Relaxed structures: Fm-3m HfN(100) on Pm-3m Ni3Si(100)

5 cells of HfN(100) on 4 of Ni3Si(100), with [031] along [010]; the film is strained by −3.1% and −3.1% in the plane and +1.1% along its normal. The learned potential PET-MAD placed the film on the substrate, for up to three pairs of terminations. DFT then relaxed up to 6 Å on each side of the interface, with the rest of the substrate held and the rest of the film rigid, and the same atoms of each slab alone.

The interface (30 Hf, 30 N, 48 Ni and 16 Si atoms), relaxed in r2SCAN+rVV10:
124
Lattice="6.9158 0 0 0 6.9158 0 0 0 40.32" pbc="T T F"
Ni 1.73 1.729 7.077
Ni 5.187 1.729 7.077
Ni 1.73 5.187 7.077
Ni 5.187 5.187 7.077
Si 0 0.001 7.211
Si 3.458 0.001 7.211
Si 0 3.459 7.211
Si 3.458 3.459 7.211
Ni 1.729 0.002 8.827
Ni 5.186 0.002 8.827
Ni 3.457 1.73 8.826
Ni 6.915 1.73 8.826
Ni 1.729 3.46 8.827
Ni 5.186 3.46 8.827
Ni 3.457 5.188 8.826
Ni 6.915 5.188 8.826
Si 0.002 0 10.57
Si 3.46 0 10.57
Ni 1.728 1.729 10.556
Ni 5.186 1.729 10.556
Si 0.002 3.458 10.57
Si 3.46 3.458 10.57
Ni 1.728 5.187 10.556
Ni 5.186 5.187 10.556
Ni 1.729 0 12.277
Ni 5.187 0 12.277
Ni 0 1.729 12.277
Ni 3.458 1.729 12.277
Ni 1.729 3.458 12.277
Ni 5.187 3.458 12.277
Ni 0 5.187 12.277
Ni 3.458 5.187 12.277
Si 0 0 14.006
Si 3.458 0 14.006
Ni 1.729 1.729 14.006
Ni 5.187 1.729 14.006
Si 0 3.458 14.006
Si 3.458 3.458 14.006
Ni 1.729 5.187 14.006
Ni 5.187 5.187 14.006
Ni 1.726 0.008 15.741
Ni 5.187 0.022 15.734
Ni 6.915 1.729 15.706
Ni 1.73 3.435 15.732
Ni 5.19 3.449 15.742
Ni -0.001 5.187 15.688
Ni 3.459 5.187 15.745
Ni 3.458 1.729 15.803
Si 3.444 0.03 17.401
Si 3.477 3.428 17.399
Ni 1.662 5.165 17.389
Ni 5.255 5.209 17.394
Si 6.901 0.02 17.505
Ni 1.6 1.717 17.522
Ni 5.316 1.74 17.529
Si 0.012 3.441 17.497
Ni 3.457 5.18 18.89
Ni 3.456 1.734 19.045
Ni 1.751 3.479 19.131
Ni 5.169 3.515 19.137
Ni 0.002 5.192 19.12
Ni 1.763 6.857 19.124
Ni 5.15 6.891 19.146
Ni 0.006 1.715 19.587
Hf 3.465 5.165 21.318
Hf 2.093 1.051 21.411
Hf 4.84 2.363 21.412
Hf 0.669 3.817 21.384
Hf 6.263 6.515 21.39
N 0.009 1.708 21.706
N 4.161 0.296 21.788
N 2.77 3.118 21.791
N 5.505 4.46 21.831
N 1.427 5.87 21.834
N 2.084 1.02 23.89
Hf 0.008 1.707 23.937
N 4.848 2.394 23.888
N 0.699 3.78 23.889
N 3.466 5.165 23.941
N 6.233 6.55 23.888
Hf 4.157 0.316 23.953
Hf 2.775 3.098 23.953
Hf 5.536 4.472 23.959
Hf 1.396 5.858 23.96
Hf 2.083 1.016 26.233
Hf 4.849 2.398 26.233
Hf 0.699 3.783 26.236
Hf 3.466 5.165 26.249
Hf 6.233 6.547 26.236
N 4.158 0.324 26.294
N 0.008 1.707 26.273
N 2.774 3.09 26.294
N 5.539 4.474 26.303
N 1.393 5.856 26.304
Hf 4.158 0.324 28.563
N 2.084 1.016 28.563
Hf 0.009 1.707 28.563
N 4.85 2.399 28.563
Hf 2.775 3.09 28.563
N 0.7 3.782 28.563
Hf 5.541 4.474 28.563
N 3.467 5.165 28.563
Hf 1.392 5.857 28.563
N 6.233 6.548 28.563
N 4.16 0.324 30.846
Hf 2.085 1.015 30.84
N 0.011 1.707 30.846
Hf 4.851 2.398 30.84
N 2.777 3.09 30.846
Hf 0.701 3.781 30.84
N 5.544 4.473 30.846
Hf 3.468 5.164 30.84
N 1.394 5.856 30.846
Hf 6.234 6.548 30.84
Hf 4.163 0.325 33.019
Hf 0.013 1.708 33.019
Hf 2.78 3.091 33.019
Hf 5.546 4.474 33.019
Hf 1.396 5.858 33.019
N 2.088 1.017 33.256
N 4.855 2.4 33.256
N 0.705 3.783 33.256
N 3.472 5.166 33.256
N 6.238 6.549 33.256

The strained slab of Fm-3m HfN(100) alone (30 Hf and 30 N atoms), relaxed in r2SCAN+rVV10:
60
Lattice="6.9158 0 0 0 6.9158 0 0 0 25.6" pbc="T T F"
N 4.16 0.323 7.002
N 0.01 1.706 7.002
N 2.776 3.089 7.002
N 5.543 4.473 7.002
N 1.393 5.856 7.002
Hf 2.085 1.015 7.19
Hf 4.851 2.398 7.19
Hf 0.702 3.781 7.19
Hf 3.468 5.164 7.19
Hf 6.234 6.547 7.19
N 2.085 1.015 9.344
N 4.851 2.398 9.344
N 0.702 3.781 9.344
N 3.468 5.164 9.344
N 6.234 6.547 9.344
Hf 4.16 0.323 9.392
Hf 0.01 1.706 9.392
Hf 2.776 3.09 9.392
Hf 5.543 4.473 9.392
Hf 1.393 5.856 9.392
Hf 2.085 1.015 11.63
Hf 4.851 2.398 11.63
Hf 0.702 3.781 11.63
Hf 3.468 5.164 11.63
Hf 6.234 6.548 11.63
N 4.16 0.323 11.676
N 0.01 1.707 11.676
N 2.777 3.09 11.676
N 5.543 4.473 11.676
N 1.393 5.856 11.676
Hf 4.16 0.324 13.936
N 2.085 1.015 13.936
Hf 0.01 1.707 13.936
N 4.851 2.398 13.936
Hf 2.777 3.09 13.936
N 0.702 3.781 13.936
Hf 5.543 4.473 13.936
N 3.468 5.165 13.936
Hf 1.393 5.856 13.936
N 6.234 6.548 13.936
N 4.162 0.323 16.219
Hf 2.086 1.014 16.213
N 0.012 1.706 16.219
Hf 4.852 2.398 16.213
N 2.779 3.089 16.219
Hf 0.703 3.781 16.213
N 5.545 4.473 16.219
Hf 3.469 5.164 16.213
N 1.396 5.856 16.219
Hf 6.236 6.547 16.213
Hf 4.164 0.324 18.392
Hf 0.015 1.708 18.392
Hf 2.781 3.091 18.392
Hf 5.547 4.474 18.392
Hf 1.398 5.857 18.392
N 2.09 1.016 18.629
N 4.856 2.399 18.629
N 0.707 3.782 18.629
N 3.473 5.166 18.629
N 6.239 6.549 18.629

The interface (30 Hf, 30 N, 48 Ni and 16 Si atoms), relaxed in r2SCAN+rVV10:
124
Lattice="6.9158 0 0 0 6.9158 0 0 0 40.32" pbc="T T F"
Ni 1.728 0.001 7.022
Ni 5.186 0.001 7.022
Ni 3.457 1.729 7.023
Ni 6.914 1.729 7.023
Ni 1.728 3.459 7.022
Ni 5.186 3.459 7.022
Ni 3.457 5.187 7.023
Ni 6.914 5.187 7.023
Si 0.001 0.001 8.622
Si 3.458 0.001 8.622
Si 0.001 3.459 8.622
Si 3.458 3.459 8.622
Ni 1.728 1.73 8.666
Ni 5.186 1.73 8.666
Ni 1.728 5.187 8.666
Ni 5.186 5.187 8.666
Ni 1.728 0 10.376
Ni 5.186 0 10.376
Ni 0 1.729 10.375
Ni 3.458 1.729 10.375
Ni 1.728 3.458 10.376
Ni 5.186 3.458 10.376
Ni 0 5.187 10.375
Ni 3.458 5.187 10.375
Si 0 0 12.09
Si 3.458 0 12.09
Ni 1.729 1.729 12.09
Ni 5.187 1.729 12.09
Si 0 3.458 12.09
Si 3.458 3.458 12.09
Ni 1.729 5.187 12.09
Ni 5.187 5.187 12.09
Ni 1.729 0 13.819
Ni 5.187 0 13.819
Ni 0 1.729 13.819
Ni 3.458 1.729 13.819
Ni 1.729 3.458 13.819
Ni 5.187 3.458 13.819
Ni 0 5.187 13.819
Ni 3.458 5.187 13.819
Si 3.457 0.001 15.536
Ni 1.727 1.729 15.547
Ni 5.19 1.727 15.547
Si -0.001 3.459 15.535
Si 3.459 3.457 15.526
Ni 1.73 5.187 15.549
Ni 5.185 5.19 15.548
Si 0.002 6.914 15.533
Ni 5.171 0.001 17.288
Ni 0.003 1.743 17.286
Ni 3.463 1.74 17.281
Ni 1.74 3.454 17.288
Ni 5.176 3.465 17.281
Ni 0 5.171 17.287
Ni 3.451 5.175 17.294
Ni 1.745 6.914 17.29
Si 6.908 0.006 18.832
Si 0.006 3.446 18.919
Si 3.469 6.91 18.923
Si 3.45 3.461 19.005
Ni 1.774 1.717 19.085
Ni 5.184 1.779 19.079
Ni 1.711 5.158 19.094
Ni 5.161 5.183 19.087
Hf 2.795 1.322 21.44
Hf 1.368 4.059 21.436
Hf 4.104 5.497 21.443
Hf 5.54 2.748 21.453
Hf 6.907 6.863 21.502
N 4.846 0.636 21.91
N 0.68 2.01 21.908
N 3.453 3.407 21.907
N 6.22 4.8 21.902
N 2.054 6.176 21.901
N 2.759 1.331 24.017
N 5.526 2.715 24.015
N 1.375 4.098 24.015
N 4.142 5.482 24.015
N 6.908 6.864 24.019
Hf 4.833 0.645 24.053
Hf 0.689 2.023 24.053
Hf 3.45 3.407 24.055
Hf 6.212 4.79 24.051
Hf 2.067 6.168 24.051
Hf 5.526 2.714 26.35
Hf 1.376 4.1 26.35
Hf 4.143 5.482 26.35
Hf 6.909 6.864 26.348
N 4.833 0.64 26.401
Hf 2.758 1.332 26.35
N 0.683 2.024 26.401
N 3.451 3.407 26.4
N 6.218 4.789 26.4
N 2.068 6.174 26.399
Hf 4.834 0.641 28.674
N 2.759 1.332 28.674
Hf 0.685 2.024 28.674
N 5.526 2.716 28.674
Hf 3.451 3.407 28.674
N 1.376 4.099 28.674
Hf 6.217 4.79 28.674
N 4.143 5.482 28.674
Hf 2.068 6.173 28.674
N 6.909 6.865 28.674
N 4.836 0.64 30.957
Hf 2.76 1.331 30.952
N 0.687 2.023 30.957
Hf 5.527 2.715 30.952
N 3.453 3.407 30.957
Hf 1.377 4.098 30.952
N 6.22 4.79 30.957
Hf 4.144 5.481 30.952
N 2.07 6.173 30.957
Hf 6.91 6.864 30.952
Hf 4.839 0.642 33.13
Hf 0.689 2.025 33.13
Hf 3.455 3.408 33.13
Hf 6.222 4.791 33.13
Hf 2.072 6.174 33.13
N 2.764 1.333 33.368
N 5.531 2.716 33.368
N 1.381 4.1 33.368
N 4.148 5.483 33.368
N 6.914 6.866 33.368
